Relaxed surfaces of Cs2CaSiO4 (Pca21)

Miller indices refer to the conventional cell with roughly a = 12.1 Å, b = 6.0 Å, c = 17.1 Å. A slab's termination, or an adsorbate's site, needn't be the most stable one. Unless it was free, the lattice is the bulk crystal's, which may come from another functional.

A (012) slab (24 Ca, 48 Cs, 96 O and 24 Si atoms), relaxed in r2SCAN with the first 72 atoms held:
192
Lattice="12.1001 0 0 0 20.9233 0 0 0 30.8019" pbc="T T F"
Cs 9.204 8.902 12.435
Cs 8.946 19.363 12.435
Cs 5.979 3.428 12.768
Cs 12.029 3.427 12.77
Cs 0.071 13.89 12.768
Cs 6.121 13.888 12.77
Cs 3.154 8.426 13.111
Cs 2.896 18.888 13.111
Ca 9.131 5.329 13.776
Ca 9.02 15.791 13.776
Ca 0.077 10.423 14.026
Ca 6.127 10.44 14.003
Ca 5.973 20.885 14.026
Ca 12.024 20.901 14.003
O 8.693 3.189 14.109
O 9.457 13.65 14.109
Ca 3.081 5.02 14.216
Ca 2.97 15.482 14.216
O 10.054 0.884 14.344
O 4.966 6.156 14.309
O 11.954 8.261 14.289
O 8.096 11.346 14.344
O 1.084 16.618 14.309
O 6.196 18.722 14.289
O 1.465 1.435 14.609
O 4.585 11.897 14.609
O 7.583 6.588 14.695
O 10.567 17.05 14.695
O 4.004 0.59 14.762
O 11.016 5.802 14.814
O 2.046 11.052 14.762
O 7.134 16.263 14.814
Si 8.932 1.857 15.046
Si 9.218 12.319 15.046
O 1.533 6.311 15.089
O 5.816 8.573 15.119
O 4.517 16.773 15.089
O 0.234 19.035 15.119
O 7.515 1.026 15.191
Si 0.022 6.939 15.25
Si 6.072 6.952 15.231
O 10.635 11.488 15.191
Si 6.028 17.401 15.25
Si 12.078 17.414 15.231
Si 2.882 1.58 15.44
O 3.366 3.152 15.363
Si 3.168 12.042 15.44
O 2.684 13.613 15.363
Cs 9.148 8.888 16.191
Cs 9.003 19.35 16.191
Cs 0.108 3.498 16.495
Cs 6.158 3.5 16.493
Cs 5.943 13.96 16.495
Cs 11.993 13.961 16.493
O 9.417 2.317 16.551
O 8.734 12.779 16.551
Cs 3.097 8.498 16.745
Cs 2.953 18.96 16.745
O 5.904 6.496 16.8
O 11.866 7.383 16.812
O 0.146 16.958 16.8
O 6.284 17.845 16.812
O 2.643 1.15 17.01
O 3.407 11.612 17.01
Cs 9.204 5.444 17.356
Cs 8.946 15.906 17.356
Cs 0.071 10.433 17.689
Cs 6.121 10.431 17.691
Cs 5.979 20.895 17.689
Cs 12.029 20.893 17.691
Cs 3.154 4.969 18.032
Cs 2.896 15.431 18.032
Cs 3.126 1.586 8.443
Cs 2.924 12.048 8.443
Ca 9.047 8.631 8.993
Ca 9.103 19.093 8.993
Ca 12.055 3.501 9.136
O 8.867 6.494 9.123
Ca 6.095 13.962 9.136
O 9.284 16.956 9.123
Ca 6.227 3.56 9.209
Ca 11.923 14.022 9.209
Ca 3.018 8.4 9.344
Ca 3.032 18.862 9.344
O 6.09 1.435 9.376
O 4.709 9.676 9.405
O 12.061 11.897 9.376
O 1.341 20.138 9.405
O 1.794 4.462 9.552
O 4.256 14.924 9.552
O 7.388 9.696 9.847
O 10.762 20.158 9.847
O 0.12 1.519 9.903
O 10.812 9.536 9.858
O 1.412 9.71 9.869
O 5.93 11.981 9.903
O 7.338 19.998 9.858
O 4.638 20.171 9.869
O 4.402 4.251 10.032
O 10.403 4.437 10.035
O 1.648 14.713 10.032
O 7.747 14.899 10.035
Si 6.049 0.025 10.229
Si 5.944 10.369 10.241
Si 0.001 10.487 10.229
Si 0.106 20.831 10.241
Si 9.085 5.377 10.292
Si 9.066 15.838 10.292
O 7.766 4.396 10.408
O 10.384 14.858 10.408
Si 3.008 4.957 10.539
O 3.146 6.597 10.487
Si 3.042 15.419 10.539
O 2.904 17.059 10.487
Cs 9.093 1.762 11.047
Cs 9.058 12.223 11.047
Cs 0.07 6.975 11.281
Cs 6.136 6.961 11.306
Cs 5.98 17.437 11.281
Cs 12.015 17.423 11.306
O 9.283 6.144 11.724
O 8.867 16.606 11.724
O 6.089 0.364 11.837
O 12.061 10.826 11.837
O 5.69 10.147 11.851
O 0.36 20.609 11.851
Cs 2.967 1.455 11.957
Cs 3.083 11.916 11.957
O 2.687 4.502 12.083
O 3.363 14.964 12.083
Ca 9.218 1.865 18.658
Ca 8.932 12.326 18.658
Ca 6.209 6.91 18.91
Ca 11.941 17.372 18.91
Ca 12.061 7.08 18.962
Ca 6.089 17.542 18.962
Ca 3.144 1.619 19.093
O 9.439 10.223 19.147
Ca 2.906 12.081 19.093
O 8.711 20.684 19.147
O 8.231 7.79 19.161
O 9.919 18.251 19.161
O 7.735 3.35 19.305
O 10.415 13.811 19.305
O 5.114 2.624 19.378
O 11.932 4.936 19.404
O 0.936 13.086 19.378
O 6.218 15.398 19.404
O 11.189 2.347 19.558
O 1.967 7.753 19.561
O 4.631 8.309 19.573
O 6.961 12.809 19.558
O 4.083 18.215 19.561
O 1.419 18.771 19.573
O 1.651 3.014 19.938
O 4.399 13.476 19.938
Si 6.329 3.475 20.142
Si 9.137 8.861 20.054
Si 11.821 13.936 20.142
Si 9.014 19.323 20.054
Si 0.083 3.507 20.194
O 5.874 5.071 20.161
O 2.858 10.192 20.197
Si 5.967 13.969 20.194
O 0.177 15.533 20.161
O 3.192 20.654 20.197
O 10.611 8.126 20.335
Si 3.182 8.569 20.329
O 7.539 18.588 20.335
Si 2.868 19.031 20.329
Cs 9.272 5.404 21.119
Cs 8.878 15.866 21.119
O 8.343 9.255 21.428
O 9.807 19.717 21.428
Cs 0.224 10.452 21.47
Cs 5.826 20.914 21.47
Cs 0.626 0.487 21.572
Cs 5.424 10.948 21.572
O 6.49 2.904 21.66
O 11.66 13.366 21.66
O 11.886 3.679 21.786
O 6.264 14.141 21.786
Cs 3.687 3.98 21.933
O 3.278 8.107 21.89
Cs 2.363 14.442 21.933
O 2.772 18.569 21.89
Cs 9.238 1.668 22.017
Cs 8.912 12.129 22.017
Cs 0.799 6.547 22.169
Cs 6.037 7.373 22.221
Cs 5.251 17.009 22.169
Cs 0.014 17.834 22.221

A (110) slab (16 Ca, 32 Cs, 64 O and 16 Si atoms), relaxed in r2SCAN with the first 50 atoms held:
128
Lattice="13.5122 0 0 0 17.1207 0 0 0 27.8181" pbc="T T F"
O 8.702 7.349 11.898
O 12.842 5.525 12.039
O 1.266 3.657 12.114
Cs 9.533 12.811 12.135
O 7.91 16.512 12.187
Cs 9.765 4.251 12.25
Si 9.444 17.109 12.284
Si 9.7 8.548 12.411
O 6.231 13.353 12.6
O 12.96 13.353 12.655
Ca 2.639 2.099 12.828
Ca 2.54 10.659 12.778
Cs 2.493 14.959 12.834
O 10.455 15.909 12.77
O 5.669 5.525 12.878
Cs 2.623 6.399 12.898
O 8.836 9.79 13.061
O 4.584 3.082 13.15
O 9.448 1.229 13.365
O 3.938 12.217 13.443
O 10.704 7.952 13.575
Si 5.443 4.264 13.909
Cs 5.481 8.524 13.942
Cs 12.078 10.724 13.86
Si 5.393 12.824 13.909
Ca 12.112 14.971 13.862
Cs 5.355 17.085 13.876
Cs 12.27 2.164 13.958
Ca 12.236 6.411 13.956
O 0.131 16.512 14.243
O 6.898 3.657 14.376
O 1.388 9.79 14.453
O 6.251 11.642 14.668
O 1.999 1.229 14.757
O 5.167 14.085 14.94
Cs 8.213 14.959 14.92
Ca 8.296 2.099 15.04
Cs 8.342 6.399 14.984
O 0.38 7.349 15.048
Ca 8.197 10.659 14.99
O 4.604 4.792 15.218
O 11.388 4.792 15.163
Si 1.136 17.109 15.407
Si 1.391 8.548 15.534
O 2.926 7.952 15.632
Cs 1.071 12.811 15.568
Cs 1.302 4.251 15.683
O 9.57 12.217 15.704
O 11.506 14.085 15.779
O 2.134 15.909 15.92
Cs 12.39 13.747 8.144
Si 8.88 13.159 8.472
Cs 1.613 10.561 8.62
Cs 7.677 16.896 8.696
Ca 0.815 6.986 8.844
O 12.861 8.612 8.854
O 9.617 11.793 8.882
O 4.936 1.209 9.364
Cs 10.596 6.535 9.547
Ca 11.361 10.267 9.499
O 9.029 3.715 9.6
O 2.668 7.755 9.603
O 4.237 9.977 9.578
O 7.885 13.753 9.6
O 0.673 5.007 9.818
Ca 10.68 2.373 9.855
Cs 3.601 4.454 9.949
O 8.074 4.728 10.021
Si 4.272 0.154 10.302
Si 3.939 8.562 10.32
Cs 7.141 10.1 10.333
Cs 4.113 12.706 10.329
O 0.486 14.164 10.312
O 5.276 7.603 10.408
O 12.452 11.964 10.366
O 4.952 15.855 10.469
O 9.907 0.585 10.795
O 12.42 3.178 10.814
Ca 6.865 6.303 11.148
Cs 13.18 16.804 11.084
O 3.051 0.482 11.245
Si 0.059 4.324 11.185
O 10.577 9.111 11.152
Si 0.057 12.856 11.199
Ca 6.819 14.851 11.236
Cs 6.879 2.399 11.335
O 1.345 11.869 11.439
Cs 0.06 8.532 11.631
O 3.447 8.89 11.869
O 7.389 0.33 15.949
Cs 10.776 17.092 16.187
O 9.49 3.309 16.379
Cs 3.956 10.959 16.483
Si 10.778 4.296 16.619
Ca 4.017 6.291 16.582
O 7.784 9.042 16.573
Si 10.776 12.884 16.633
O 0.259 0.551 16.666
Cs 11.168 8.244 16.734
Ca 3.971 14.863 16.67
O 0.928 9.145 17.023
O 11.928 11.739 17.004
O 5.884 7.295 17.349
O 5.56 16.163 17.411
Si 6.897 0.001 17.498
Cs 3.695 1.54 17.485
O 11.896 3.403 17.452
Cs 6.723 4.146 17.489
O 10.349 5.604 17.506
Si 6.563 8.714 17.516
O 2.762 13.288 17.798
Cs 7.235 13.014 17.869
Ca 0.155 10.933 17.963
O 10.162 13.567 18
O 6.599 1.417 18.24
O 2.951 5.193 18.218
O 1.807 12.275 18.218
O 8.168 16.315 18.216
Ca 12.987 1.707 18.319
Cs 0.239 15.095 18.272
O 5.9 9.769 18.454
O 1.219 3.232 18.936
O 11.487 0.052 18.964
Ca 10.021 15.546 18.974
Cs 3.158 8.336 19.122
Cs 9.223 2 19.199
Si 1.956 4.598 19.346
Cs 11.958 5.187 19.674

A (012) slab (24 Ca, 48 Cs, 96 O and 24 Si atoms), relaxed in r2SCAN with the first 74 atoms held:
192
Lattice="12.1001 0 0 0 20.9233 0 0 0 31.1428" pbc="T T F"
Cs 9.204 5.444 12.435
Cs 8.946 15.906 12.435
Cs 0.071 10.433 12.768
Cs 6.121 10.431 12.77
Cs 5.979 20.895 12.768
Cs 12.029 20.893 12.77
Cs 3.154 4.969 13.111
Cs 2.896 15.431 13.111
Ca 9.131 1.872 13.776
Ca 9.02 12.334 13.776
Ca 0.077 6.966 14.026
Ca 6.127 6.982 14.003
Ca 5.973 17.428 14.026
Ca 12.024 17.444 14.003
O 9.457 10.193 14.109
O 8.693 20.655 14.109
Ca 3.081 1.563 14.216
Ca 2.97 12.025 14.216
O 4.966 2.699 14.309
O 11.954 4.804 14.289
O 8.096 7.888 14.344
O 1.084 13.161 14.309
O 6.196 15.265 14.289
O 10.054 18.35 14.344
O 4.585 8.44 14.609
O 1.465 18.901 14.609
O 7.583 3.131 14.695
O 10.567 13.592 14.695
O 11.016 2.344 14.814
O 2.046 7.595 14.762
O 7.134 12.806 14.814
O 4.004 18.056 14.762
Si 9.218 8.862 15.046
Si 8.932 19.323 15.046
O 1.533 2.854 15.089
O 5.816 5.116 15.119
O 4.517 13.315 15.089
O 0.234 15.577 15.119
Si 0.022 3.482 15.25
Si 6.072 3.495 15.231
O 10.635 8.031 15.191
Si 6.028 13.944 15.25
Si 12.078 13.957 15.231
O 7.515 18.493 15.191
Si 3.168 8.585 15.44
O 2.684 10.156 15.363
Si 2.882 19.047 15.44
O 3.366 20.618 15.363
Cs 9.148 5.431 16.191
Cs 9.003 15.893 16.191
Cs 0.108 0.041 16.495
Cs 6.158 0.042 16.493
Cs 5.943 10.503 16.495
Cs 11.993 10.504 16.493
O 8.734 9.322 16.551
O 9.417 19.783 16.551
Cs 3.097 5.041 16.745
Cs 2.953 15.503 16.745
O 5.904 3.039 16.8
O 11.866 3.926 16.812
O 0.146 13.501 16.8
O 6.284 14.388 16.812
O 3.407 8.155 17.01
O 2.643 18.617 17.01
Cs 9.204 1.987 17.356
Cs 8.946 12.449 17.356
Cs 0.071 6.976 17.689
Cs 6.121 6.974 17.691
Cs 5.979 17.438 17.689
Cs 12.029 17.436 17.691
Cs 3.154 1.512 18.032
Cs 2.896 11.974 18.032
Ca 9.02 8.876 18.697
Ca 9.131 19.338 18.697
Cs 3.185 19.133 8.403
Ca 9.083 15.752 8.922
Ca 9.062 5.095 8.97
Ca 12.057 0.041 9.117
O 8.769 2.95 9.148
Ca 6.009 10.421 9.131
Ca 6.278 0.184 9.22
Ca 0.016 10.455 9.151
O 9.114 13.655 9.169
Ca 3.002 5.056 9.325
Ca 3.061 15.461 9.348
O 1.359 16.721 9.439
O 6.11 18.986 9.408
O 4.786 6.158 9.524
O 12.095 8.361 9.509
O 1.827 0.922 9.56
O 4.31 11.596 9.65
O 10.811 5.984 9.844
O 7.469 6.206 9.843
O 10.769 16.722 9.842
O 7.722 11.436 9.883
O 7.364 16.641 9.89
O 4.656 16.795 9.856
O 0.109 19.01 9.942
O 10.393 0.946 10.028
O 10.409 11.434 10.013
O 4.434 0.817 10.051
O 6.04 8.491 10.065
O 1.645 11.424 10.134
O 1.364 6.116 10.188
Si 9.054 12.353 10.157
Si 6.058 17.569 10.246
Si 9.08 1.879 10.337
Si 6.038 6.863 10.307
Si 12.052 6.949 10.336
Si 0.105 17.396 10.258
O 3.118 3.153 10.37
Si 3.023 1.521 10.512
O 7.781 0.887 10.551
Si 3.073 12.071 10.608
O 2.96 13.72 10.58
Cs 9.094 8.78 10.886
Cs 6.076 13.931 11.029
Cs 9.111 19.218 11.033
Cs 11.995 13.921 11.106
Cs 6.103 3.531 11.201
Cs 3.069 8.52 11.164
Cs 0.107 3.509 11.262
O 9.346 2.67 11.742
O 8.961 12.938 11.695
O 5.838 6.559 11.909
O 11.816 7.323 11.919
O 0.339 17.171 11.872
O 6.071 17.889 11.863
Cs 2.96 18.938 11.897
O 2.705 1.122 12.081
O 3.395 11.578 12.137
Ca 6.227 3.462 18.903
Ca 0.021 13.939 18.945
Ca 6.125 14.076 18.941
O 8.88 17.134 18.926
Ca 0.045 3.587 18.954
Ca 2.939 8.544 19.065
Ca 3.051 19.128 19.105
O 8.199 4.382 19.344
O 9.491 6.787 19.252
O 4.961 20.237 19.256
O 10.513 10.343 19.412
O 11.952 1.463 19.471
O 1.005 9.534 19.512
O 6.231 11.965 19.527
O 2.035 4.171 19.719
O 4.673 4.782 19.719
O 4.324 15.037 19.721
O 1.625 15.269 19.699
O 11.046 19.868 19.732
O 7.144 9.435 19.763
O 4.51 9.899 19.806
O 10.404 15.05 19.751
O 7.582 20.352 19.888
Si 9.218 5.423 20.148
O 0.363 12.055 20.116
O 7.749 15.01 20.125
Si 9.087 15.989 20.104
O 6.049 1.608 20.151
O 2.881 6.68 20.246
Si 11.939 10.485 20.219
O 1.558 20.4 20.157
Si 0.016 0.061 20.34
O 10.677 4.632 20.319
Si 5.989 10.509 20.254
Si 6.074 20.874 20.303
O 3.165 17.345 20.4
Si 3.215 5.07 20.451
Si 3.021 15.698 20.477
Cs 9.195 1.955 20.995
Cs 9.015 12.434 21.09
Cs 0.011 17.459 21.278
Cs 6.262 17.354 21.354
Cs 0.255 7.081 21.456
O 9.271 16.752 21.538
Cs 3.507 1.704 21.612
O 8.565 5.817 21.597
Cs 5.465 7.528 21.581
O 11.769 10.04 21.78
O 5.674 20.422 21.825
O 11.766 0.366 21.908
O 6.004 10.667 21.879
O 3.319 4.657 22.025
Cs 2.688 10.648 21.962
O 2.957 15.207 22.037
Cs 9.006 8.712 22.091
Cs 6.329 4.095 22.24
Cs 5.394 13.558 22.212
Cs 0.359 3.281 22.32
Cs 0.53 13.894 22.33
Cs 9.219 19.5 22.321
Cs 3.21 19.115 22.611

A (101) slab (16 Ca, 32 Cs, 64 O and 16 Si atoms), relaxed in r2SCAN with the first 64 atoms held:
128
Lattice="6.0139 0 0 0 20.965 0 0 0 35.087" pbc="T T F"
Cs 3.42 5.19 13.131
Cs 0.002 20.953 13.174
Cs 0.002 10.553 13.29
Cs 2.594 15.822 13.342
O 2.652 1.342 14.098
O 0.241 6.611 14.112
O 0.309 17.823 14.147
O 2.752 12.653 14.225
Cs 0.339 3.469 14.417
Cs 3.008 8.654 14.414
Cs 5.675 14.035 14.535
Cs 3.008 19.26 14.59
Si 3.248 1.673 15.6
O 4.78 1.085 15.722
Si 0.011 6.988 15.696
Si 0.011 17.496 15.732
O 3.262 3.301 15.824
Si 2.766 12.321 15.833
O 0.309 8.591 15.917
O 4.479 16.967 15.9
O 4.479 6.653 16.138
O 3.733 11.027 16.154
O 1.234 12.009 16.347
O 1.035 16.318 16.251
O 1.035 6.106 16.633
O 3.362 13.626 16.647
O 0.241 18.863 16.616
O 2.281 0.939 16.712
Ca 3.021 5.203 16.891
Ca 5.745 10.482 16.89
Ca 0.269 0.064 16.98
Ca 3.021 15.774 17.016
Cs 6.012 3.48 18.115
Cs 2.594 8.682 18.071
Cs 6.012 14.045 18.231
Cs 3.42 19.314 18.283
O 3.362 4.834 19.039
O 5.705 0.349 19.087
O 5.773 10.103 19.052
O 3.262 16.145 19.165
Cs 5.675 6.961 19.358
Cs 3.006 12.145 19.355
Cs 3.006 1.787 19.53
Cs 0.339 17.527 19.476
Si 2.766 5.165 20.541
Si 6.003 10.48 20.636
Si 6.003 0.023 20.673
O 1.234 4.577 20.663
O 2.752 6.792 20.764
Si 3.248 15.812 20.774
O 1.535 20.459 20.841
O 5.705 12.083 20.858
O 1.535 10.145 21.079
O 2.281 14.519 21.095
O 4.979 19.81 21.192
O 4.78 15.501 21.287
O 5.773 1.39 21.556
O 4.979 9.597 21.574
O 2.652 17.118 21.587
O 3.733 4.431 21.653
Ca 2.993 8.695 21.831
Ca 0.269 13.974 21.83
Ca 5.745 3.556 21.921
Ca 2.993 19.266 21.956
Cs 2.487 1.198 8.046
Cs 5.652 17.51 8.404
Cs 5.496 7.238 8.534
Cs 3.538 12.357 8.574
O 3.115 19.098 8.856
O 5.591 14.443 9.111
O 0.472 2.864 9.214
O 3.496 9.309 9.192
Cs 2.777 4.917 9.473
Cs 5.547 0.035 9.691
Cs 0.468 10.512 9.736
Cs 2.719 15.829 9.711
Si 2.703 19.229 10.436
O 5.664 5.086 10.61
Si 0.072 3.479 10.677
Si 5.96 14.039 10.654
O 1.228 18.537 10.716
Si 3.278 8.849 10.751
O 1.457 13.349 10.762
O 2.62 20.839 10.829
O 2.148 7.64 10.896
O 4.879 12.923 11.216
O 4.736 8.33 11.343
O 4.855 2.613 11.358
O 3.844 18.46 11.361
O 1.423 3.398 11.635
O 2.742 10.146 11.636
O 5.935 15.4 11.589
Ca 0.288 6.871 11.913
Ca 2.903 1.769 11.966
Ca 5.757 17.549 12.039
Ca 2.949 12.305 12.082
Cs 3.288 12.184 23.088
Cs 5.968 17.543 23.227
Cs 2.706 1.85 23.299
Cs 0.008 6.941 23.278
O 0.228 3.859 24.017
O 2.659 8.328 23.957
O 0.435 13.642 23.968
O 2.777 19.736 24.068
Cs 0.111 10.439 24.766
Cs 2.944 15.697 24.779
Cs 5.896 0.005 24.935
Cs 3.026 5.232 24.982
Si 3.023 8.644 25.525
Si 0.019 13.872 25.54
Si 0.033 3.541 25.615
Si 2.931 19.286 25.64
O 3.073 10.265 25.756
O 4.544 13.231 25.778
O 4.273 18.357 25.803
O 4.652 2.71 25.854
O 4.488 7.988 25.863
O 5.989 15.481 25.852
O 1.307 2.633 26.099
O 1.61 18.422 26.063
O 6.005 4.975 26.399
O 1.854 7.962 26.445
O 1.132 13.116 26.467
O 3.078 20.65 26.528
Ca 3 12.149 26.76
Ca 5.915 17.4 26.764
Ca 3.056 1.764 26.93
Ca 0.025 7.02 26.97

A (100) slab (8 Ca, 16 Cs, 32 O and 8 Si atoms), relaxed in r2SCAN with the first 28 atoms held:
64
Lattice="6.0139 0 0 0 17.1207 0 0 0 28.5485" pbc="T T F"
O 1.035 11.596 12.541
O 4.479 12.328 12.63
Cs 0.002 0.036 12.704
Ca 2.993 2.15 12.699
Cs 3.006 6.397 12.668
Si 6.003 4.297 12.753
Cs 6.012 8.596 12.846
Si 0.011 12.857 12.798
O 1.535 3.768 12.921
Ca 3.021 10.71 12.852
Cs 3.008 14.957 12.883
O 4.979 3.035 13.009
O 5.705 5.478 13.859
O 2.652 0.608 14.24
O 0.241 13.464 14.308
O 3.262 9.772 14.821
O 4.78 16.582 15.418
O 2.281 7.331 15.459
Si 3.248 0.012 15.658
Cs 0.339 2.161 15.728
Cs 3.42 4.309 15.671
Ca 0.269 6.461 15.745
Si 3.248 8.572 15.943
Cs 0.339 10.722 15.873
Cs 3.42 12.87 15.93
Ca 0.269 15.022 15.856
O 2.281 15.891 16.142
O 4.78 8.021 16.183
Cs 5.998 1.099 7.883
O 3.087 1.297 8.431
Cs 5.794 9.938 8.615
O 2.742 9.932 8.942
O 1.778 16.16 9.195
O 4.004 7.55 9.379
Si 2.961 0.135 9.566
O 4.385 16.43 9.74
Cs 2.795 3.713 9.807
Ca 5.802 6.499 9.815
Si 2.868 8.631 9.908
Ca 0.047 15.166 9.863
O 1.407 7.858 10.045
Cs 2.748 12.488 10.046
O 2.579 0.85 10.997
O 5.77 4.903 11.229
O 3.345 9.1 11.416
O 0.307 14.018 11.658
O 3.27 1.175 16.823
O 0.241 4.8 17.151
O 2.681 9.204 17.376
O 5.767 13.705 17.507
Ca 2.964 2.296 18.618
Si 0.005 4.385 18.726
Cs 5.527 16.52 18.673
O 4.553 3.633 18.837
Cs 5.832 8.281 18.802
Ca 2.738 10.733 18.869
O 4.384 12.024 19.033
Si 5.74 12.963 18.973
O 1.184 3.302 19.137
O 1.034 11.96 19.095
O 0.032 5.7 19.685
O 5.73 14.113 20.123
Cs 2.95 5.584 20.236
Cs 2.692 13.936 20.634
